Relaxed structures: P63mc GaN(10-10) on P63/mmc AgAlO2(11-20)

4 cells of GaN(10-10) on 1 of AgAlO2(11-20), with [0001] along [1-100]; the film is strained by −4.0% and −4.1% in the plane and +2.8% along its normal. The learned potential PET-MAD placed the film on the substrate, for up to three pairs of terminations. DFT then relaxed up to 6 Å on each side of the interface, with the rest of the substrate held and the rest of the film rigid, and the same atoms of each slab alone.

The interface (26 Ag, 26 Al, 56 Ga, 56 N and 52 O atoms), relaxed in r2SCAN+rVV10:
216
Lattice="4.9696 0 0 0 12.2236 0 0 0 50.4" pbc="T T F"
Ag 3.475 3.053 6.622
Ag 1.503 9.163 6.624
O 3.514 0.934 6.684
O 3.511 5.17 6.689
O 1.46 7.045 6.685
O 1.459 11.281 6.691
Al 0.001 6.108 6.987
Al 0.001 12.221 6.988
Al 2.485 6.11 8.043
Al 2.485 12.222 8.042
Ag 0.902 3.055 8.12
Ag 4.072 9.167 8.119
O 0.892 0.98 8.206
O 0.891 5.129 8.206
O 4.079 7.09 8.204
O 4.079 11.242 8.207
O 3.331 0.947 9.587
Ag 3.35 3.056 9.57
O 3.33 5.163 9.589
O 1.64 7.058 9.587
Ag 1.623 9.167 9.569
O 1.639 11.276 9.588
Al 4.969 0 9.663
Al 4.969 6.112 9.663
Al 2.484 0.001 11.016
Ag 0.843 3.057 11.024
Al 2.485 6.112 11.016
Ag 4.129 9.168 11.024
O 0.833 0.955 11.052
O 0.832 5.155 11.052
O 4.137 7.067 11.052
O 4.136 11.268 11.053
Al 0 0 12.471
O 3.313 0.954 12.471
Ag 3.313 3.056 12.471
O 3.313 5.158 12.471
Al 0 6.112 12.471
O 1.657 7.065 12.471
Ag 1.657 9.168 12.471
O 1.657 11.27 12.471
Al 2.485 0 13.906
O 0.828 0.954 13.906
Ag 0.828 3.056 13.906
O 0.828 5.158 13.906
Al 2.485 6.112 13.906
O 4.141 7.065 13.906
Ag 4.141 9.168 13.906
O 4.141 11.27 13.906
Al 0 0 15.34
O 3.313 0.954 15.34
Ag 3.313 3.056 15.34
O 3.313 5.158 15.34
Al 0 6.112 15.34
O 1.657 7.065 15.34
Ag 1.657 9.168 15.34
O 1.657 11.27 15.34
Al 2.485 0 16.775
O 0.828 0.954 16.775
Ag 0.828 3.056 16.775
O 0.828 5.158 16.775
Al 2.485 6.112 16.775
O 4.141 7.065 16.775
Ag 4.141 9.168 16.775
O 4.141 11.27 16.775
Al 0 0 18.209
O 3.313 0.954 18.209
Ag 3.313 3.056 18.209
O 3.313 5.158 18.209
Al 0 6.112 18.209
O 1.657 7.065 18.209
Ag 1.657 9.168 18.209
O 1.657 11.27 18.209
Al 2.486 0.007 19.645
O 0.829 0.965 19.642
O 0.829 5.148 19.642
Al 2.486 6.105 19.645
O 4.141 7.061 19.644
Ag 4.128 9.168 19.639
O 4.141 11.275 19.645
Ag 0.852 3.056 19.67
Ag 1.623 9.168 21.003
Al 0.006 0.006 21.07
O 3.323 0.957 21.097
Ag 3.38 3.056 21.117
O 3.323 5.156 21.097
Al 0.006 6.107 21.07
O 1.654 7.047 21.055
O 1.654 11.289 21.056
O 0.827 0.977 22.542
O 0.827 5.137 22.542
Al 2.488 6.127 22.527
O 4.146 7.077 22.511
Ag 4.051 9.168 22.52
O 4.146 11.26 22.511
Al 2.487 12.21 22.527
Ag 0.986 3.057 22.612
Ag 1.531 9.169 23.716
O 1.641 7.105 23.825
O 1.641 11.232 23.825
Al 4.969 6.133 23.883
Al 4.969 12.205 23.883
O 3.291 0.861 24.013
Ag 3.587 3.057 23.994
O 3.291 5.253 24.013
Ga 2.249 0.02 25.613
Ga 2.249 6.097 25.613
N 0.325 0.055 25.735
N 0.265 3.058 25.743
N 0.324 6.061 25.736
N 0.33 9.17 25.851
Ga 2.072 3.058 26.053
Ga 2.167 9.17 26.122
Ga 4.687 1.534 26.736
Ga 4.687 4.583 26.736
N 2.848 7.558 26.745
Ga 4.758 7.609 26.724
Ga 4.759 10.731 26.725
N 2.849 10.782 26.745
N 2.783 1.495 26.79
N 2.783 4.622 26.79
N 0.308 1.534 28.59
Ga 2.211 1.517 28.63
N 0.308 4.585 28.59
Ga 2.211 4.601 28.63
N 0.338 7.625 28.592
Ga 2.242 7.608 28.615
N 0.338 10.717 28.592
Ga 2.242 10.733 28.615
N 2.818 0.009 29.615
Ga 4.723 0.009 29.586
N 2.798 3.059 29.597
Ga 4.707 3.059 29.582
N 2.818 6.108 29.615
Ga 4.723 6.109 29.586
N 2.817 9.17 29.572
Ga 4.734 9.171 29.564
N 0.324 0.005 31.42
Ga 2.233 0.002 31.436
N 0.324 3.061 31.42
Ga 2.233 3.058 31.436
N 0.324 6.116 31.42
Ga 2.233 6.114 31.436
N 0.324 9.172 31.42
Ga 2.233 9.17 31.436
N 2.808 1.531 32.431
Ga 4.718 1.532 32.414
N 2.808 4.587 32.431
Ga 4.718 4.588 32.414
N 2.808 7.643 32.431
Ga 4.718 7.644 32.414
N 2.808 10.698 32.431
Ga 4.718 10.7 32.414
N 0.324 1.533 34.252
Ga 2.233 1.53 34.269
N 0.324 4.589 34.252
Ga 2.233 4.586 34.269
N 0.324 7.644 34.252
Ga 2.233 7.642 34.269
N 0.324 10.7 34.252
Ga 2.233 10.697 34.269
Ga 4.718 0.004 35.247
Ga 4.718 3.06 35.247
Ga 4.718 6.116 35.247
Ga 4.718 9.172 35.247
N 2.808 0.003 35.264
N 2.808 3.059 35.264
N 2.808 6.115 35.264
N 2.808 9.171 35.264
N 0.324 0.005 37.085
Ga 2.233 0.002 37.102
N 0.324 3.061 37.085
Ga 2.233 3.058 37.102
N 0.324 6.116 37.085
Ga 2.233 6.114 37.102
N 0.324 9.172 37.085
Ga 2.233 9.17 37.102
N 2.808 1.531 38.096
Ga 4.718 1.532 38.08
N 2.808 4.587 38.096
Ga 4.718 4.588 38.08
N 2.808 7.643 38.096
Ga 4.718 7.644 38.08
N 2.808 10.698 38.096
Ga 4.718 10.7 38.08
N 0.332 1.53 39.911
Ga 2.243 1.529 39.945
N 0.332 4.585 39.911
Ga 2.243 4.585 39.945
N 0.332 7.641 39.911
Ga 2.243 7.641 39.945
N 0.332 10.697 39.911
Ga 2.243 10.697 39.945
N 2.8 0.001 40.939
Ga 4.7 0.002 40.862
N 2.8 3.057 40.939
Ga 4.7 3.058 40.862
N 2.8 6.113 40.939
Ga 4.7 6.114 40.862
N 2.8 9.169 40.939
Ga 4.7 9.17 40.862
N 0.344 0.001 42.734
N 0.344 3.056 42.734
N 0.344 6.112 42.734
N 0.344 9.168 42.734
Ga 2.24 0 42.849
Ga 2.24 3.056 42.849
Ga 2.24 6.112 42.849
Ga 2.24 9.168 42.849
Ga 4.546 1.529 43.481
Ga 4.546 4.585 43.481
Ga 4.546 7.641 43.481
Ga 4.546 10.697 43.481
N 2.772 1.528 43.798
N 2.772 4.584 43.798
N 2.772 7.639 43.798
N 2.772 10.695 43.798

The strained slab of P63mc GaN(10-10) alone (56 Ga and 56 N atoms), relaxed in r2SCAN+rVV10:
112
Lattice="4.9696 0 0 0 12.2236 0 0 0 32" pbc="T T F"
N 0.298 0.005 6.964
N 0.298 3.061 6.964
N 0.298 6.116 6.964
N 0.298 9.172 6.964
Ga 2.075 0.004 7.259
Ga 2.075 3.06 7.259
Ga 2.075 6.116 7.259
Ga 2.075 9.172 7.259
Ga 4.733 1.532 7.899
Ga 4.733 4.588 7.899
Ga 4.733 7.644 7.899
Ga 4.733 10.7 7.899
N 2.835 1.532 8.02
N 2.835 4.588 8.02
N 2.835 7.644 8.02
N 2.835 10.7 8.02
N 0.323 1.533 9.82
N 0.323 4.589 9.82
N 0.323 7.645 9.82
N 0.323 10.701 9.82
Ga 2.22 1.532 9.892
Ga 2.22 4.588 9.892
Ga 2.22 7.644 9.892
Ga 2.22 10.7 9.892
N 2.821 0.005 10.846
Ga 4.732 0.005 10.809
N 2.821 3.06 10.846
Ga 4.732 3.061 10.809
N 2.821 6.116 10.846
Ga 4.732 6.117 10.809
N 2.821 9.172 10.846
Ga 4.732 9.173 10.809
N 0.328 0.007 12.661
Ga 2.236 0.005 12.678
N 0.328 3.063 12.661
Ga 2.236 3.061 12.678
N 0.328 6.119 12.661
Ga 2.236 6.116 12.678
N 0.328 9.175 12.661
Ga 2.236 9.172 12.678
N 2.812 1.534 13.672
Ga 4.721 1.535 13.655
N 2.812 4.589 13.672
Ga 4.721 4.591 13.655
N 2.812 7.645 13.672
Ga 4.721 7.647 13.655
N 2.812 10.701 13.672
Ga 4.721 10.703 13.655
N 0.328 1.535 15.494
Ga 2.236 1.532 15.511
N 0.328 4.591 15.494
Ga 2.236 4.588 15.511
N 0.328 7.647 15.494
Ga 2.236 7.644 15.511
N 0.328 10.703 15.494
Ga 2.236 10.7 15.511
N 2.812 0.006 16.505
Ga 4.721 0.007 16.488
N 2.812 3.062 16.505
Ga 4.721 3.063 16.488
N 2.812 6.117 16.505
Ga 4.721 6.119 16.488
N 2.812 9.173 16.505
Ga 4.721 9.175 16.488
N 0.328 0.007 18.327
Ga 2.236 0.005 18.343
N 0.328 3.063 18.327
Ga 2.236 3.061 18.343
N 0.328 6.119 18.327
Ga 2.236 6.116 18.343
N 0.328 9.175 18.327
Ga 2.236 9.172 18.343
N 2.812 1.534 19.338
Ga 4.721 1.535 19.321
N 2.812 4.589 19.338
Ga 4.721 4.591 19.321
N 2.812 7.645 19.338
Ga 4.721 7.647 19.321
N 2.812 10.701 19.338
Ga 4.721 10.703 19.321
N 0.336 1.532 21.152
Ga 2.246 1.532 21.187
N 0.336 4.588 21.152
Ga 2.246 4.588 21.187
N 0.336 7.644 21.152
Ga 2.246 7.644 21.187
N 0.336 10.7 21.152
Ga 2.246 10.7 21.187
Ga 4.703 0.005 22.103
Ga 4.703 3.061 22.103
Ga 4.703 6.116 22.103
Ga 4.703 9.172 22.103
N 2.804 0.004 22.18
N 2.804 3.06 22.18
N 2.804 6.116 22.18
N 2.804 9.172 22.18
N 0.348 0.003 23.976
N 0.348 3.059 23.976
N 0.348 6.115 23.976
N 0.348 9.171 23.976
Ga 2.244 0.003 24.09
Ga 2.244 3.059 24.09
Ga 2.244 6.114 24.09
Ga 2.244 9.17 24.09
Ga 4.549 1.532 24.723
Ga 4.549 4.587 24.723
Ga 4.549 7.643 24.723
Ga 4.549 10.699 24.723
N 2.776 1.53 25.04
N 2.776 4.586 25.04
N 2.776 7.642 25.04
N 2.776 10.698 25.04
